Relaxed surfaces of NiSiTeO6 (P312)

Miller indices refer to the conventional cell with roughly a = 4.8 Å, c = 4.4 Å. A slab's termination, or an adsorbate's site, needn't be the most stable one. Unless it was free, the lattice is the bulk crystal's, which may come from another functional.

A (0001) slab with OH added as an adsorbate (1 H, 4 Ni, 25 O, 4 Si and 4 Te atoms, net moment 1 μB), relaxed in r2SCAN with the first 11 atoms held:
38
Lattice="4.85 0 0 0 8.4005 0 0 0 23.1131" pbc="T T F"
Ni 4.839 0.006 6.462
O 3.047 0.058 7.033
O 0.983 1.499 7.021
O 3.276 2.522 7.033
O 0.596 4.312 7.068
O 3.416 5.776 7.068
O 0.84 6.831 7.052
Te 4.828 2.845 8.042
Si 2.453 1.428 8.095
Si 4.822 5.573 8.071
Te 2.446 6.96 8.131
O 1.737 0.087 9.06
O 3.947 1.439 9.081
O 1.619 2.659 9.056
O 4.119 4.284 9.115
O 1.457 5.66 9.107
O 4.084 6.887 9.121
Ni 0.003 0.003 10.327
Ni 2.41 4.201 10.291
O 3.139 0.077 11.494
O 0.966 1.462 11.51
O 3.201 2.668 11.463
O 0.651 4.29 11.527
O 3.312 5.663 11.515
O 0.791 6.86 11.562
Si 2.457 1.385 12.529
Te 4.823 2.764 12.477
Si 4.794 5.619 12.497
Te 2.428 7.046 12.577
O 1.825 0.128 13.548
O 3.865 1.568 13.534
O 1.618 2.709 13.518
O 4.167 4.251 13.544
O 1.425 5.657 13.563
O 3.997 6.733 13.571
Ni 2.429 4.233 14.332
H 3.5 5.927 15.458
O 2.957 5.154 15.692

A (0001) slab with OH added as an adsorbate (1 H, 4 Ni, 25 O, 4 Si and 4 Te atoms, net moment 1 μB), relaxed in r2SCAN with the first 11 atoms held:
38
Lattice="4.85 0 0 0 8.4005 0 0 0 23.1131" pbc="T T F"
Ni 4.839 0.006 6.462
O 3.047 0.058 7.033
O 0.983 1.499 7.021
O 3.276 2.522 7.033
O 0.596 4.312 7.068
O 3.416 5.776 7.068
O 0.84 6.831 7.052
Te 4.828 2.845 8.042
Si 2.453 1.428 8.095
Si 4.822 5.573 8.071
Te 2.446 6.96 8.131
O 1.734 0.087 9.059
O 3.949 1.439 9.08
O 1.619 2.657 9.059
O 4.118 4.284 9.115
O 1.46 5.658 9.105
O 4.084 6.887 9.122
Ni 0.005 0.003 10.326
Ni 2.408 4.198 10.291
O 3.143 0.079 11.49
O 0.963 1.46 11.513
O 3.198 2.672 11.474
O 0.657 4.287 11.54
O 3.309 5.654 11.512
O 0.786 6.862 11.56
Si 2.454 1.38 12.538
Te 4.823 2.76 12.487
Si 4.794 5.621 12.504
Te 2.432 7.047 12.567
O 1.82 0.116 13.542
O 3.863 1.561 13.535
O 1.603 2.675 13.537
O 4.169 4.254 13.549
O 1.431 5.665 13.561
O 3.979 6.709 13.581
Ni 2.426 4.233 14.312
O 2.295 4.093 16.054
H 2.616 4.86 16.549

A (0001) slab (4 Ni, 24 O, 4 Si and 4 Te atoms), relaxed in r2SCAN with the first 11 atoms held:
36
Lattice="4.85 0 0 0 8.4005 0 0 0 23.1131" pbc="T T F"
Ni 4.839 0.006 6.462
O 3.047 0.058 7.033
O 0.983 1.499 7.021
O 3.276 2.522 7.033
O 0.596 4.312 7.068
O 3.416 5.776 7.068
O 0.84 6.831 7.052
Te 4.828 2.845 8.042
Si 2.453 1.428 8.095
Si 4.822 5.573 8.071
Te 2.446 6.96 8.131
O 1.737 0.087 9.059
O 3.948 1.442 9.083
O 1.619 2.658 9.057
O 4.121 4.284 9.117
O 1.461 5.658 9.105
O 4.082 6.884 9.123
Ni 0.006 0.001 10.325
Ni 2.409 4.202 10.287
O 3.144 0.083 11.495
O 0.954 1.457 11.508
O 3.182 2.684 11.489
O 3.318 5.643 11.529
O 0.677 4.287 11.553
O 0.796 6.859 11.556
Si 2.442 1.373 12.543
Te 4.819 2.76 12.481
Si 4.811 5.629 12.518
Te 2.437 7.045 12.57
O 1.819 0.111 13.545
O 3.848 1.577 13.546
O 1.575 2.63 13.561
O 4.218 4.259 13.58
O 1.432 5.699 13.592
O 3.989 6.723 13.581
Ni 2.426 4.204 14.15
